Relaxed structures from a DFT study of interstitial In inside the layer in free-standing monolayer InSe

They can include metastable forms and reference structures, such as a clean host or a free molecule. Learned potentials proposed many of the starting structures, and made any amorphous part.

A slab (In73Se72, charge +2, net moment 1 μB), relaxed in HSE06:
145
Lattice="24.2335 0 0 -12.1167 20.9868 0 0 0 21" pbc="T T F"
Se 4.058 2.332 7.831
Se 8.085 2.332 7.842
Se 12.11 2.332 7.843
Se 16.135 2.333 7.834
Se 2.029 5.846 7.831
Se 6.065 5.833 7.842
Se 10.097 5.832 7.841
Se 14.13 5.833 7.843
Se 18.164 5.849 7.832
Se -2.019 5.988 7.813
Se 4.043 9.333 7.841
Se 8.08 9.326 7.841
Se 12.115 9.326 7.841
Se 16.152 9.334 7.841
Se -4.047 9.364 7.835
Se 0.009 9.363 7.835
Se -6.053 12.829 7.836
Se -2.018 12.833 7.844
Se 2.016 12.829 7.836
Se 6.055 12.818 7.843
Se 10.098 12.817 7.844
Se 14.141 12.818 7.842
Se -8.051 16.298 7.836
Se -4.032 16.32 7.844
Se -0.004 16.321 7.844
Se 4.015 16.299 7.836
Se 8.069 16.304 7.834
Se 12.128 16.303 7.833
Se -9.964 19.744 7.816
Se 5.932 19.748 7.821
Se -6.024 19.811 7.836
Se -2.018 19.816 7.837
Se 1.987 19.812 7.837
Se 0.022 2.344 7.91
Se 20.169 2.349 7.899
Se 10.099 19.786 7.898
In -2.025 3.705 8.962
In -11.946 20.879 8.969
In 7.915 20.889 8.966
In 4.135 0.02 9.103
In 8.104 0.006 9.101
In 12.093 0.006 9.103
In 16.062 0.02 9.105
In 2.101 3.545 9.107
In 6.087 3.511 9.098
In 10.097 3.509 9.102
In 14.107 3.512 9.102
In 18.094 3.546 9.106
In 4.065 7.013 9.098
In 8.087 7.001 9.101
In 12.107 7.001 9.102
In 16.129 7.015 9.099
In 0.066 7.07 9.103
In 20.129 7.071 9.102
In -2.019 10.515 9.102
In 2.039 10.513 9.101
In 6.068 10.487 9.101
In 10.098 10.481 9.102
In 14.127 10.487 9.102
In 18.157 10.513 9.101
In -4.038 13.992 9.103
In 0.001 13.992 9.103
In 4.032 13.967 9.102
In 8.075 13.958 9.101
In 12.12 13.958 9.1
In 16.164 13.966 9.102
In 6.029 17.397 9.104
In 10.098 17.392 9.108
In 14.168 17.396 9.104
In -6.039 17.479 9.102
In -2.018 17.489 9.103
In 2.003 17.479 9.103
In 22.226 1.18 10.489
In 4.133 0.02 11.898
In 8.104 0.007 11.902
In 12.093 0.007 11.904
In 16.062 0.022 11.9
In 2.1 3.545 11.898
In 6.087 3.512 11.902
In 10.097 3.51 11.903
In 14.107 3.512 11.905
In 18.092 3.546 11.898
In 4.065 7.015 11.901
In 8.087 7.002 11.903
In 12.106 7.002 11.903
In 16.128 7.016 11.902
In 0.063 7.069 11.899
In 20.13 7.07 11.898
In -2.019 10.516 11.901
In 2.038 10.514 11.902
In 6.068 10.488 11.902
In 10.097 10.482 11.904
In 14.126 10.488 11.903
In 18.157 10.514 11.902
In -4.038 13.993 11.903
In 0.001 13.993 11.903
In 4.032 13.968 11.903
In 8.075 13.959 11.904
In 12.12 13.958 11.904
In 16.163 13.967 11.903
In 6.029 17.398 11.9
In 10.097 17.393 11.9
In 14.168 17.397 11.9
In -6.04 17.479 11.902
In -2.019 17.49 11.903
In 2.003 17.48 11.903
In -2.026 3.693 12.047
In -11.955 20.885 12.05
In 7.922 20.896 12.043
Se 0.025 2.348 13.104
Se 20.164 2.351 13.111
Se 10.097 19.785 13.114
Se 4.059 2.333 13.169
Se 8.084 2.333 13.161
Se 12.109 2.333 13.163
Se 16.134 2.334 13.173
Se 2.029 5.848 13.168
Se 6.063 5.834 13.159
Se 10.097 5.833 13.164
Se 14.13 5.835 13.161
Se 18.164 5.849 13.168
Se -2.02 5.983 13.187
Se 4.043 9.333 13.161
Se 8.079 9.327 13.164
Se 12.115 9.327 13.164
Se 16.152 9.335 13.161
Se -4.047 9.363 13.166
Se 0.009 9.363 13.166
Se -6.053 12.829 13.168
Se -2.019 12.833 13.161
Se 2.016 12.829 13.168
Se 6.055 12.819 13.162
Se 10.097 12.818 13.162
Se 14.14 12.819 13.162
Se -8.052 16.3 13.168
Se -4.032 16.321 13.162
Se -0.005 16.321 13.161
Se 4.015 16.301 13.169
Se 8.067 16.304 13.172
Se 12.128 16.304 13.17
Se -9.966 19.746 13.186
Se -6.025 19.812 13.166
Se -2.019 19.817 13.169
Se 1.988 19.813 13.169
Se 5.935 19.75 13.179

A slab (In73Se72, charge +1), relaxed in HSE06:
145
Lattice="24.2335 0 0 -12.1167 20.9868 0 0 0 21" pbc="T T F"
Se -2.019 5.978 7.725
Se -9.962 19.742 7.72
Se 5.928 19.745 7.724
Se 4.062 2.316 7.823
Se 8.087 2.332 7.829
Se 12.11 2.333 7.83
Se 16.134 2.317 7.826
Se 6.059 5.829 7.834
Se 10.098 5.831 7.831
Se 14.137 5.829 7.836
Se 2.019 5.854 7.824
Se 18.177 5.854 7.826
Se 4.045 9.332 7.829
Se 8.081 9.325 7.831
Se 12.115 9.325 7.831
Se 16.151 9.332 7.83
Se -4.046 9.357 7.84
Se 0.009 9.357 7.839
Se -6.052 12.826 7.824
Se -2.018 12.832 7.834
Se 2.015 12.827 7.824
Se 6.057 12.817 7.829
Se 10.098 12.825 7.834
Se 14.14 12.817 7.83
Se -8.053 16.298 7.839
Se -4.03 16.317 7.833
Se -0.006 16.317 7.833
Se 4.017 16.299 7.838
Se 8.056 16.311 7.823
Se 12.141 16.31 7.823
Se -6.025 19.81 7.839
Se -2.018 19.814 7.824
Se 1.989 19.811 7.839
Se 0.012 2.337 7.918
Se 20.182 2.339 7.917
Se 10.099 19.808 7.918
In -2.02 3.722 9.002
In -11.914 20.87 8.998
In 7.882 20.875 9.001
In 8.103 0.006 9.089
In 12.094 0.006 9.089
In 2.082 3.532 9.076
In 6.077 3.499 9.087
In 10.098 3.505 9.089
In 14.119 3.499 9.088
In 18.114 3.532 9.08
In -4.052 7.038 9.084
In 0.014 7.038 9.083
In 4.05 7.008 9.087
In 8.082 6.997 9.088
In 12.113 6.997 9.088
In 16.145 7.009 9.088
In -2.018 10.513 9.094
In 2.038 10.509 9.089
In 6.066 10.488 9.089
In 10.098 10.489 9.088
In 14.13 10.488 9.09
In 18.158 10.509 9.09
In -4.038 13.989 9.092
In 0.002 13.989 9.092
In 4.034 13.966 9.088
In 8.072 13.975 9.086
In 12.124 13.974 9.087
In 16.162 13.965 9.089
In 10.099 17.418 9.076
In -10.065 17.454 9.082
In -6.038 17.477 9.094
In -2.018 17.489 9.092
In 2.002 17.477 9.093
In 6.028 17.455 9.082
In -8.031 20.975 9.082
In 3.995 20.976 9.084
In 22.22 1.16 10.625
In 8.108 0.007 11.887
In 12.089 0.007 11.887
In 2.075 3.528 11.862
In 6.074 3.499 11.888
In 10.098 3.506 11.89
In 14.121 3.499 11.889
In 18.12 3.529 11.866
In -2.024 3.841 11.917
In 4.048 7.006 11.888
In 8.081 6.997 11.889
In 12.113 6.997 11.889
In 16.146 7.007 11.89
In -4.06 7.058 11.896
In 0.021 7.057 11.894
In -2.019 10.517 11.892
In 2.041 10.513 11.887
In 6.066 10.488 11.889
In 10.098 10.489 11.889
In 14.129 10.489 11.89
In 18.155 10.513 11.888
In -4.038 13.989 11.892
In 0.002 13.989 11.892
In 4.032 13.962 11.886
In 8.073 13.977 11.887
In 12.123 13.977 11.888
In 16.165 13.961 11.887
In -10.051 17.437 11.893
In 6.015 17.439 11.894
In 10.098 17.426 11.861
In -6.035 17.475 11.891
In -2.018 17.488 11.892
In 1.999 17.476 11.891
In -11.808 20.809 11.915
In 7.775 20.818 11.916
In -8.01 20.972 11.894
In 3.973 20.973 11.895
Se -0.02 2.317 12.966
Se 20.212 2.321 12.975
Se 10.099 19.846 12.964
Se 4.048 2.32 13.139
Se 8.084 2.333 13.148
Se 12.111 2.333 13.148
Se 16.146 2.32 13.141
Se 2.014 5.84 13.139
Se 6.057 5.828 13.14
Se 10.097 5.832 13.147
Se 14.137 5.828 13.142
Se 18.18 5.843 13.142
Se 4.044 9.33 13.147
Se 8.081 9.325 13.147
Se 12.114 9.326 13.147
Se 16.152 9.331 13.149
Se -4.052 9.369 13.148
Se 0.014 9.368 13.147
Se 6.058 12.819 13.147
Se 10.098 12.827 13.14
Se 14.138 12.819 13.148
Se -8.046 16.288 13.147
Se 4.01 16.289 13.146
Se 8.066 16.322 13.139
Se 12.131 16.321 13.139
Se -6.013 19.81 13.147
Se 1.976 19.81 13.147
Se -6.053 12.826 13.158
Se -2.018 12.835 13.153
Se 2.017 12.826 13.157
Se -4.028 16.316 13.153
Se -0.008 16.316 13.152
Se -2.018 19.815 13.158
Se -2.019 6.026 13.278
Se -9.919 19.717 13.28
Se 5.886 19.72 13.278

A slab (In73Se72, charge -1), relaxed in r2SCAN+rVV10:
145
Lattice="24.0428 0 0 -12.0214 20.8217 0 0 0 21" pbc="T T F"
Se 12.188 16.05 7.626
Se 9.977 19.881 7.623
Se 5.992 12.707 7.739
Se 3.981 16.185 7.74
Se 7.985 16.179 7.744
Se 3.989 2.307 7.806
Se 8.004 2.308 7.814
Se 12.017 2.315 7.823
Se 16.031 2.347 7.846
Se 20.017 2.349 7.797
Se -0.014 2.379 7.824
Se 2.01 5.803 7.806
Se 6.005 5.771 7.814
Se 10.017 5.78 7.824
Se 14.024 5.784 7.817
Se 18.038 5.796 7.845
Se 8.008 9.238 7.819
Se 12.051 9.24 7.844
Se -3.994 9.262 7.832
Se 0.009 9.264 7.814
Se 4.019 9.255 7.819
Se 16.044 9.25 7.844
Se -5.997 12.716 7.849
Se -1.989 12.727 7.813
Se 2.019 12.732 7.824
Se 10.051 12.673 7.827
Se 14.053 12.686 7.794
Se -7.965 16.151 7.821
Se -3.987 16.191 7.806
Se 0.007 16.205 7.818
Se -10.039 19.654 7.776
Se -6.025 19.653 7.807
Se -2.017 19.667 7.813
Se 1.987 19.668 7.818
Se 5.982 19.72 7.824
Se -2.005 5.798 7.85
In 10.176 17.444 8.687
In 24.013 0.023 9.029
In 8.033 13.873 9.045
In 14.03 17.315 9.029
In 6.009 17.372 9.043
In 15.999 0.022 9.103
In 2.002 3.494 9.089
In 5.992 3.456 9.086
In 10.007 3.464 9.092
In 14.017 3.481 9.105
In 18.059 3.477 9.122
In 21.991 3.469 9.116
In 4.011 6.946 9.09
In 8.004 6.931 9.093
In 12.026 6.929 9.105
In 16.025 6.936 9.102
In -4.005 6.956 9.119
In 0.012 6.954 9.094
In -5.996 10.405 9.118
In -1.988 10.42 9.098
In 2.017 10.419 9.086
In 6.019 10.447 9.081
In 10.022 10.374 9.103
In 14.045 10.426 9.12
In 16.006 13.842 9.114
In -3.989 13.885 9.094
In 0.014 13.89 9.085
In 4.052 13.905 9.062
In -5.992 17.339 9.089
In 2.038 17.341 9.081
In -1.997 17.353 9.09
In -8.047 20.803 9.07
In -4.029 20.813 9.085
In -0.013 20.818 9.092
In 20.002 0.003 9.166
In 12.017 13.845 9.16
In 10.277 15.745 11.031
In 8.764 18.382 11.037
In 7.977 13.778 11.819
In 13.965 17.281 11.815
In 5.908 17.376 11.818
In 11.928 20.807 11.816
In 15.984 0.035 11.881
In 5.981 3.445 11.87
In -2.029 3.52 11.914
In 1.989 3.477 11.869
In 10 3.46 11.877
In 14.009 3.482 11.887
In 18.023 3.549 11.915
In 4.008 6.935 11.873
In 7.998 6.921 11.877
In 12.023 6.922 11.887
In 16.023 6.938 11.881
In -3.998 6.97 11.903
In 0.028 6.973 11.876
In -5.983 10.406 11.903
In -1.976 10.427 11.883
In 2.025 10.425 11.868
In 6.013 10.426 11.875
In 10.026 10.354 11.881
In 14.086 10.364 11.913
In -7.985 13.838 11.911
In -3.966 13.89 11.876
In 0.023 13.894 11.867
In 4.049 13.905 11.864
In -6.014 17.335 11.869
In 2.019 17.347 11.874
In -2.007 17.355 11.873
In -8.079 20.785 11.855
In -4.044 20.81 11.87
In -0.024 20.818 11.876
In 19.939 0.388 11.974
In 12.301 13.611 11.972
Se 8.097 16.242 12.884
Se -0.012 2.312 13.114
Se 3.977 2.282 13.136
Se 7.992 2.301 13.146
Se 5.997 5.757 13.15
Se 4.015 9.248 13.144
Se 2.032 12.742 13.128
Se 10.05 12.664 13.109
Se 12.052 16.038 13.065
Se -8.024 16.187 13.114
Se 0 16.205 13.143
Se -10.102 19.618 13.074
Se -6.054 19.656 13.135
Se -2.033 19.668 13.149
Se 5.976 19.725 13.111
Se 9.894 19.777 13.07
Se 12.004 2.31 13.154
Se 16.016 2.349 13.162
Se -1.971 5.846 13.166
Se 2.01 5.788 13.158
Se 10.006 5.771 13.154
Se 14.023 5.784 13.174
Se 18.024 5.853 13.188
Se 7.998 9.227 13.152
Se 12.045 9.226 13.163
Se 16.082 9.215 13.187
Se -3.968 9.278 13.179
Se 0.03 9.28 13.159
Se -5.943 12.724 13.165
Se -1.967 12.738 13.159
Se 5.986 12.705 13.211
Se -4.001 16.199 13.157
Se 3.982 16.185 13.206
Se 1.972 19.665 13.152
Se 20.004 2.601 13.377
Se 14.252 12.557 13.369

A slab (In73Se72, charge -1), relaxed in r2SCAN+rVV10:
145
Lattice="24.0428 0 0 -12.0214 20.8217 0 0 0 21" pbc="T T F"
Se 0.34 2.14 7.251
Se -2.009 6.155 7.446
Se -9.982 19.614 7.745
Se 4.125 2.283 7.753
Se 8.07 2.317 7.802
Se 12.063 2.322 7.849
Se 1.976 5.808 7.801
Se 6.028 5.789 7.785
Se 10.043 5.788 7.839
Se 0.027 9.332 7.835
Se 4.019 9.27 7.788
Se 8.029 9.26 7.819
Se 12.034 9.25 7.846
Se -6.009 12.734 7.833
Se 6.016 12.729 7.826
Se 10.025 12.725 7.835
Se 14.033 12.714 7.845
Se -2.003 12.755 7.82
Se 2.015 12.758 7.808
Se -8.007 16.185 7.836
Se -3.996 16.198 7.831
Se 0.008 16.21 7.833
Se 4.006 16.199 7.835
Se 8.009 16.194 7.829
Se 12.033 16.19 7.83
Se -5.976 19.649 7.805
Se 5.943 19.637 7.797
Se -1.981 19.672 7.831
Se 20.076 2.325 7.919
Se 14.059 5.785 7.872
Se 16.036 9.237 7.858
Se -4.024 9.276 7.889
Se 2.009 19.683 7.86
Se 9.958 19.674 7.914
Se 16.104 2.334 7.968
Se 18.074 5.738 7.997
In -1.503 3.78 8.494
In 1.996 3.371 8.891
In 0.022 0.116 8.975
In 4.009 6.942 9.046
In -0.057 6.978 9.045
In -8.019 20.794 9.042
In 8.026 0.008 9.086
In 12.029 0.011 9.128
In 6.056 3.47 9.068
In 10.048 3.469 9.108
In -3.907 6.925 9.131
In 8.016 6.941 9.087
In 12.043 6.938 9.127
In 6.015 10.409 9.087
In 10.025 10.413 9.108
In 14.036 10.404 9.126
In 18.015 10.435 9.132
In -1.999 10.45 9.107
In 2.044 10.452 9.089
In -8.009 13.885 9.114
In -4.006 13.89 9.11
In 0.009 13.894 9.099
In 4.014 13.892 9.103
In 8.017 13.889 9.105
In 12.029 13.887 9.11
In 10.024 17.339 9.112
In -10.011 17.376 9.101
In -6.005 17.353 9.1
In -1.997 17.361 9.107
In 2.012 17.363 9.115
In 6.01 17.364 9.11
In 14.056 3.472 9.155
In 16.049 6.941 9.173
In 4.021 20.808 9.167
In 7.907 20.809 9.185
In 18.155 3.422 9.303
In 22.045 2.014 10.498
In 1.885 3.419 11.693
In 5.985 3.471 11.844
In 3.989 6.939 11.825
In -11.89 20.793 11.813
In -8.021 20.804 11.835
In 8.014 0.011 11.87
In 12.015 0.007 11.912
In 9.993 3.469 11.891
In 13.985 3.472 11.932
In -0.096 6.923 11.859
In 7.997 6.938 11.872
In 12.024 6.941 11.912
In -3.947 6.977 11.945
In -2.002 10.449 11.887
In 2.026 10.433 11.864
In 6.004 10.403 11.872
In 10.015 10.414 11.891
In 14.025 10.41 11.911
In 17.997 10.452 11.908
In -8.015 13.89 11.895
In -4.01 13.893 11.897
In 0.005 13.889 11.885
In 4.007 13.884 11.884
In 8.013 13.888 11.889
In 12.024 13.889 11.894
In 10.016 17.34 11.886
In -10.007 17.363 11.89
In -6.011 17.361 11.884
In -2.004 17.361 11.891
In 2.004 17.353 11.9
In 6.009 17.369 11.898
In 20.01 0.112 12.029
In 16.031 6.943 11.952
In 4.013 20.796 11.958
In 18.045 3.372 12.105
In 21.549 3.77 12.508
Se 3.936 2.333 13.03
Se 1.963 5.735 12.999
Se -0.035 2.316 13.073
Se 5.981 5.785 13.126
Se 4.003 9.236 13.14
Se 0.02 9.273 13.105
Se -6.006 19.681 13.139
Se 10.083 19.677 13.08
Se 7.978 2.322 13.151
Se 11.971 2.316 13.196
Se 15.917 2.286 13.246
Se 9.998 5.789 13.16
Se 14.013 5.791 13.214
Se 18.065 5.809 13.195
Se -4.028 9.329 13.158
Se 8.006 9.25 13.153
Se 12.011 9.26 13.179
Se 16.022 9.271 13.21
Se 2.006 12.731 13.164
Se 6.008 12.713 13.153
Se 10.016 12.726 13.164
Se 14.025 12.729 13.173
Se -6.015 12.757 13.189
Se -1.998 12.752 13.175
Se -8.005 16.196 13.164
Se -4.008 16.207 13.166
Se -0.005 16.196 13.166
Se 4.005 16.184 13.165
Se 8.009 16.19 13.171
Se 12.031 16.195 13.168
Se -9.933 19.629 13.217
Se 1.973 19.648 13.196
Se -2.019 19.671 13.167
Se 5.976 19.611 13.252
Se -1.996 6.15 13.543
Se 19.699 2.14 13.749

A slab (In73Se72, charge -1), relaxed in HSE06:
145
Lattice="24.2335 0 0 -12.1167 20.9868 0 0 0 21" pbc="T T F"
Se 0.358 2.146 7.279
Se -2.02 6.219 7.463
Se 4.154 2.299 7.771
Se 8.13 2.326 7.819
Se 6.074 5.831 7.806
Se 1.991 5.851 7.824
Se 4.048 9.34 7.812
Se 8.089 9.327 7.839
Se -6.058 12.827 7.846
Se -2.02 12.848 7.841
Se 6.06 12.825 7.847
Se 2.027 12.853 7.83
Se -8.068 16.301 7.841
Se -4.028 16.318 7.845
Se 12.12 16.31 7.842
Se -10.05 19.752 7.755
Se -6.021 19.797 7.816
Se -1.999 19.819 7.849
Se 5.988 19.78 7.831
Se 12.149 2.331 7.866
Se 20.199 2.32 7.927
Se 10.118 5.827 7.857
Se 14.165 5.822 7.889
Se -4.058 9.348 7.902
Se 12.125 9.317 7.862
Se 16.16 9.304 7.874
Se 0.025 9.402 7.856
Se 10.099 12.819 7.852
Se 14.14 12.808 7.859
Se 0.006 16.33 7.853
Se 4.032 16.318 7.857
Se 8.066 16.316 7.852
Se 2.021 19.828 7.883
Se 10.037 19.825 7.933
Se 16.212 2.341 7.982
Se 18.214 5.777 8.007
In -1.536 3.807 8.465
In 2.019 3.397 8.899
In 0.037 0.091 8.961
In -0.053 7.035 9.049
In 4.04 6.993 9.047
In -8.077 20.953 9.032
In 8.089 -0.001 9.082
In 12.121 0.003 9.125
In 6.103 3.491 9.063
In 10.122 3.489 9.104
In -3.949 6.981 9.124
In 8.079 6.99 9.085
In 12.135 6.987 9.122
In -2.019 10.526 9.105
In 2.056 10.531 9.09
In 6.061 10.487 9.087
In 10.102 10.489 9.104
In 14.143 10.481 9.119
In 18.156 10.511 9.125
In -8.075 13.986 9.105
In -4.041 13.993 9.105
In 0.006 13.998 9.099
In 4.042 13.995 9.104
In 8.078 13.993 9.103
In 12.12 13.99 9.103
In -10.088 17.492 9.086
In -6.055 17.482 9.089
In -2.016 17.491 9.104
In 2.024 17.492 9.118
In 6.049 17.487 9.117
In 10.099 17.471 9.108
In 14.156 3.491 9.152
In 16.174 6.988 9.165
In 4.047 20.966 9.167
In 7.974 20.969 9.188
In 18.279 3.441 9.291
In 22.205 2.043 10.49
In 1.914 3.441 11.715
In 4.022 6.988 11.84
In -12.019 20.978 11.815
In -8.088 20.967 11.837
In 8.072 0.003 11.88
In 12.105 -0.001 11.924
In 6.039 3.492 11.854
In 10.073 3.49 11.902
In 14.093 3.491 11.943
In -0.089 6.982 11.878
In 8.061 6.987 11.884
In 12.117 6.99 11.921
In -2.02 10.525 11.899
In 2.039 10.511 11.88
In 6.052 10.481 11.886
In 10.093 10.49 11.902
In 14.134 10.488 11.918
In 18.14 10.53 11.915
In -8.081 13.996 11.901
In -4.045 13.998 11.906
In 0.002 13.993 11.9
In 4.036 13.986 11.9
In 8.075 13.991 11.902
In 12.117 13.993 11.902
In -10.089 17.49 11.887
In -6.063 17.493 11.888
In -2.024 17.491 11.902
In 2.015 17.482 11.917
In 6.049 17.491 11.919
In 10.096 17.472 11.897
In 20.155 0.087 12.042
In -3.985 7.032 11.954
In 16.156 6.993 11.958
In 4.037 20.953 11.973
In 18.178 3.398 12.107
In 21.747 3.796 12.534
Se 3.982 2.343 13.022
Se 1.981 5.779 12.997
Se -0.001 2.322 13.087
Se 8.046 2.331 13.14
Se 6.03 5.823 13.117
Se 10.077 5.828 13.149
Se 0.019 9.347 13.103
Se 4.035 9.305 13.132
Se 8.07 9.318 13.143
Se -4.063 9.399 13.147
Se 6.055 12.809 13.146
Se -8.072 16.32 13.148
Se -6.062 19.829 13.123
Se 10.157 19.826 13.071
Se 12.065 2.327 13.187
Se 16.043 2.299 13.235
Se 14.122 5.831 13.2
Se 18.205 5.851 13.181
Se 12.106 9.327 13.167
Se 16.147 9.34 13.194
Se -2.02 12.848 13.164
Se 2.019 12.827 13.159
Se 10.096 12.82 13.153
Se 14.135 12.825 13.158
Se -6.066 12.853 13.175
Se -4.046 16.331 13.152
Se -0.012 16.318 13.16
Se 4.028 16.3 13.164
Se 8.075 16.31 13.163
Se 12.128 16.317 13.153
Se -10.032 19.784 13.171
Se -2.041 19.819 13.157
Se 1.982 19.797 13.189
Se 6.009 19.751 13.25
Se -2.017 6.211 13.536
Se 19.842 2.145 13.721

A slab (In73Se72, charge -2, net moment 1 μB), relaxed in r2SCAN+rVV10:
145
Lattice="24.0428 0 0 -12.0214 20.8217 0 0 0 21" pbc="T T F"
Se 12.193 16.061 7.582
Se 9.983 19.885 7.594
Se 5.982 12.704 7.736
Se 3.984 16.188 7.74
Se 7.987 16.177 7.73
Se 3.991 2.309 7.804
Se 8.007 2.308 7.819
Se 12.02 2.315 7.83
Se -0.014 2.383 7.815
Se 20.016 2.353 7.797
Se 2.009 5.803 7.807
Se 6.005 5.769 7.815
Se 10.02 5.781 7.829
Se 14.025 5.783 7.825
Se 8.005 9.233 7.814
Se -3.998 9.261 7.841
Se 0.005 9.264 7.818
Se 4.015 9.253 7.815
Se -1.994 12.725 7.82
Se 2.013 12.731 7.824
Se 10.04 12.661 7.808
Se 14.029 12.701 7.816
Se -7.96 16.144 7.827
Se -3.985 16.189 7.809
Se 0.007 16.203 7.821
Se -10.033 19.656 7.768
Se -6.021 19.652 7.804
Se -2.017 19.666 7.816
Se 1.985 19.667 7.82
Se 5.975 19.719 7.815
Se 16.034 2.347 7.851
Se -2.008 5.798 7.855
Se 18.035 5.798 7.853
Se 12.057 9.242 7.859
Se 16.038 9.257 7.859
Se -6.006 12.715 7.864
In 10.187 17.447 8.648
In 24.012 0.023 9.013
In 8.029 13.867 9.028
In 14.024 17.312 9.011
In 6.019 17.376 9.041
In 15.998 0.02 9.104
In 2.002 3.491 9.087
In 5.992 3.455 9.088
In 10.011 3.466 9.099
In 14.02 3.48 9.114
In 18.06 3.477 9.129
In 21.994 3.467 9.119
In 4.011 6.945 9.091
In 8.004 6.93 9.095
In 12.028 6.929 9.116
In 16.022 6.94 9.112
In -4.007 6.955 9.127
In 0.011 6.953 9.098
In -5.998 10.404 9.132
In -1.991 10.418 9.105
In 2.016 10.418 9.088
In 6.016 10.442 9.077
In 10.016 10.372 9.102
In 14.042 10.441 9.141
In 15.995 13.839 9.131
In -3.993 13.885 9.101
In 0.011 13.888 9.09
In 4.046 13.907 9.061
In -5.989 17.339 9.091
In 2.04 17.34 9.082
In -1.996 17.352 9.094
In -8.043 20.804 9.067
In -4.028 20.811 9.089
In -0.013 20.817 9.097
In 7.984 20.819 9.149
In 11.972 13.873 9.161
In 10.3 15.761 11.016
In 8.765 18.382 11.004
In 7.98 13.784 11.808
In 13.962 17.275 11.802
In 5.905 17.362 11.819
In 11.928 20.803 11.802
In 15.991 0.033 11.885
In 5.981 3.444 11.875
In -2.026 3.514 11.919
In 1.989 3.473 11.87
In 10.002 3.462 11.886
In 14.013 3.481 11.899
In 18.03 3.539 11.926
In 4.009 6.934 11.877
In 8 6.922 11.882
In 12.024 6.924 11.901
In 16.025 6.935 11.893
In -3.996 6.965 11.915
In 0.028 6.969 11.882
In -5.979 10.403 11.919
In -1.974 10.425 11.893
In 2.026 10.423 11.872
In 6.015 10.425 11.873
In 10.027 10.364 11.883
In 14.091 10.377 11.938
In -7.986 13.832 11.933
In -3.963 13.889 11.886
In 0.024 13.891 11.874
In 4.042 13.902 11.865
In -6.011 17.338 11.874
In 2.02 17.345 11.878
In -2.008 17.355 11.88
In -8.076 20.784 11.855
In -4.044 20.81 11.876
In -0.023 20.819 11.883
In 19.938 0.392 11.966
In 12.33 13.582 11.972
Se 8.11 16.245 12.866
Se 9.894 19.767 13.048
Se -0.008 2.302 13.114
Se 3.977 2.279 13.14
Se 4.018 9.247 13.147
Se 2.031 12.737 13.137
Se 10.045 12.677 13.102
Se 12.054 16.025 13.054
Se -8.027 16.193 13.114
Se 0 16.205 13.149
Se -10.105 19.612 13.062
Se -6.054 19.657 13.142
Se 5.985 19.713 13.102
Se 7.993 2.301 13.153
Se 12.006 2.31 13.163
Se 16.019 2.344 13.173
Se -1.966 5.84 13.174
Se 2.012 5.782 13.16
Se 5.999 5.756 13.155
Se 10.006 5.773 13.165
Se 14.024 5.782 13.188
Se 18.026 5.846 13.198
Se 7.999 9.231 13.153
Se 12.042 9.232 13.171
Se 16.085 9.21 13.202
Se -3.963 9.273 13.193
Se 0.033 9.276 13.167
Se -5.936 12.723 13.18
Se -1.964 12.736 13.169
Se 5.99 12.709 13.2
Se -4.001 16.2 13.165
Se 3.979 16.179 13.213
Se -2.033 19.668 13.156
Se 1.977 19.664 13.155
Se 20.013 2.602 13.392
Se 14.276 12.553 13.418
